Relaxed structures from a DFT study of the aqueous cleavage of the Ti-N bond of Ti(OH)3-NHTi(OH)3 (a cluster model of the oxidised surface of a nitride of Ti) by H2SO4; 3 further explicit waters, its parts already together

They can include metastable forms and fragments. Learned potentials proposed many of the starting structures.

The reactants' complex (15 H, 1 N, 13 O, 1 S and 2 Ti atoms, singlet), relaxed in B3LYP-D4 in a continuum of water:
32
pbc="F F F"
O -1.231 1.375 -0.969
Ti -0.378 2.169 0.508
O 1.132 2.523 -0.41
O -0.885 3.779 1.144
N 0.622 1.014 1.912
Ti 0.887 -1.041 1.449
O 1.372 -1.743 3.039
O -0.959 -1.165 1.287
O 2.306 -0.584 0.437
O 0.531 -1.524 -2.299
S 1.056 -0.31 -2.948
O -0.165 0.661 -3.15
O 2.012 0.39 -2.069
O 1.568 -0.545 -4.281
O -2.015 -1.774 -1.142
O -2.081 1.21 1.524
O 0.887 -2.785 0.134
H -2.098 0.955 -0.845
H 1.553 1.872 -1.014
H -1.793 4.079 1.315
H 1.554 1.407 2.07
H 2.299 -1.818 3.325
H -1.378 -1.435 0.425
H 2.276 -0.266 -0.499
H 0.121 1.075 2.805
H -0.599 0.947 -2.252
H -2.309 -2.69 -1.254
H -1.183 -1.71 -1.659
H -2.253 1.497 2.435
H -1.833 0.24 1.567
H 0.881 -2.449 -0.795
H 0.103 -3.353 0.209

The products' complex (15 H, 1 N, 13 O, 1 S and 2 Ti atoms, singlet), relaxed in B3LYP-D4 in a continuum of water:
32
pbc="F F F"
O -1.006 -0.445 -2.365
Ti -0.07 1.078 -2.635
O 1.593 1.343 -1.99
O -0.904 2.316 -3.681
N 0.838 0.206 -4.424
Ti -1.148 -1.178 1.296
O -2.25 -2.604 1.192
O 0.02 -1.623 -0.035
O -0.916 -1.664 3.28
O 2.251 0.954 2.772
S 1.41 0.955 1.572
O 1.049 2.312 1.135
O 0.113 0.235 1.927
O 2.037 0.196 0.46
O -2.288 0.153 0.683
O 1.145 -0.813 4.625
O -0.844 1.859 -0.819
H -0.725 -1.002 -1.599
H 1.855 0.94 -1.123
H -0.472 3.13 -3.99
H 0.136 -0.086 -5.11
H -2.755 -3.193 1.772
H 0.853 -1.091 -0.046
H -1.253 -2.496 3.647
H -1.467 1.267 -0.317
H 1.782 -1.518 4.82
H -3.168 -0.097 0.358
H -0.111 -1.357 3.82
H 1.461 0.867 -4.897
H 1.618 -0.194 4.022
H -0.181 2.171 -0.155
H 1.398 -0.62 -4.197

An intermediate (15 H, 1 N, 13 O, 1 S and 2 Ti atoms, singlet), relaxed in B3LYP-D4 in a continuum of water:
32
pbc="F F F"
O 0.383 4.035 -1.101
Ti 0.202 2.234 -0.991
O -1.288 1.828 -1.876
O 1.747 1.451 -1.454
N -0.202 1.816 0.962
Ti -0.216 -0.211 1.558
O -0.507 -2.332 1.731
O -0.909 0.021 3.221
O 1.514 -0.228 1.929
O -0.344 -1.97 -2.411
S 0.594 -1.786 -1.298
O 0.762 -3.015 -0.504
O 1.898 -1.272 -1.773
O 0.006 -0.716 -0.383
O -2.278 -0.213 0.854
O 3.597 -0.814 0.408
O -2.57 -0.508 -1.827
H 1.241 4.483 -1.017
H -1.782 0.965 -1.95
H 1.88 0.498 -1.682
H 0.482 2.302 1.553
H -0.218 -2.725 2.571
H -1.838 -0.066 3.487
H 2.34 -0.403 1.383
H -3.38 -0.699 -2.324
H -0.027 -2.809 1.003
H -2.922 0.418 1.21
H -2.462 -0.315 -0.115
H 3.13 -1.005 -0.436
H 4.158 -0.047 0.218
H -1.88 -1.146 -2.133
H -1.114 2.23 1.186

An intermediate (15 H, 1 N, 13 O, 1 S and 2 Ti atoms, singlet), relaxed in B3LYP-D4 in a continuum of water:
32
pbc="F F F"
O -0.359 -0.819 -2.222
Ti -0.447 0.978 -2.324
O -1.407 1.517 -3.763
O 1.077 1.903 -2.31
N -1.53 1.461 -0.687
Ti -1.208 0.802 1.38
O -2.896 1.084 1.962
O -0.395 2.388 1.711
O -0.51 -0.277 2.708
O 2.302 2.217 1.404
S 2.648 1.017 0.651
O 1.227 0.311 0.416
O 3.156 1.312 -0.693
O 3.475 0.069 1.374
O -1.522 -1.049 0.347
O -0.214 -3.274 1.186
O 1.428 -2.058 -0.614
H 0.374 -1.349 -1.817
H -2.123 0.987 -4.152
H 1.891 1.711 -1.772
H -2.496 1.178 -0.901
H -3.331 1.953 1.972
H 0.585 2.484 1.668
H 0.198 -0.924 2.565
H 2.306 -2.437 -0.773
H 1.345 -0.621 0.03
H -1.113 -1.862 0.739
H -1.308 -1.085 -0.61
H -0.634 -4.132 1.012
H 0.08 -3.313 2.111
H 0.956 -2.656 0.015
H -1.556 2.484 -0.613

An intermediate (15 H, 1 N, 13 O, 1 S and 2 Ti atoms, singlet), relaxed in B3LYP-D4 in a continuum of water:
32
pbc="F F F"
O 1.23 1.517 3.917
Ti 0.518 1.253 2.267
O 1.297 2.577 1.338
O -1.279 1.683 2.053
N 1.469 -0.162 1.074
Ti 0.421 -1.128 -0.493
O -0.671 -1.82 -2.191
O -0.949 -1.621 0.551
O 1.562 -2.525 -0.551
O 1.433 2.385 -1.384
S 0.712 1.23 -1.91
O -0.372 0.784 -0.939
O 1.578 -0.022 -1.883
O 0.179 1.466 -3.244
O -0.008 -0.962 -4.593
O -3.054 -0.165 1.113
O -0.358 -0.617 3.081
H 0.787 1.265 4.744
H 1.383 2.633 0.356
H -1.474 2.512 1.586
H 2.325 0.239 0.681
H -1.635 -1.738 -2.122
H -1.818 -1.121 0.676
H 2.443 -2.573 -0.956
H 0.223 -1.124 3.671
H 1.781 -0.928 1.68
H -0.735 -1.012 -5.233
H 0.043 -0.017 -4.33
H -3.503 0.216 0.343
H -2.489 0.564 1.473
H -0.613 -1.229 2.355
H -0.429 -1.559 -3.131

A reactant or product on its own (4 H, 7 O, 1 S and 1 Ti atoms, singlet), relaxed in B3LYP-D4 in a continuum of water:
13
pbc="F F F"
O 0.758 -2.219 -0.771
S -0.105 -2.051 0.368
O -0.001 -2.975 1.456
O -1.613 -2.18 -0.116
O -0.012 -0.627 0.889
Ti 0.313 1.13 0.128
O -0.597 1.147 -1.409
O -0.312 2.324 1.304
O 2.067 1.319 -0.161
H -1.783 -1.659 -0.927
H -1.46 1.562 -1.582
H 0.209 2.955 1.831
H 2.537 1.274 -1.012
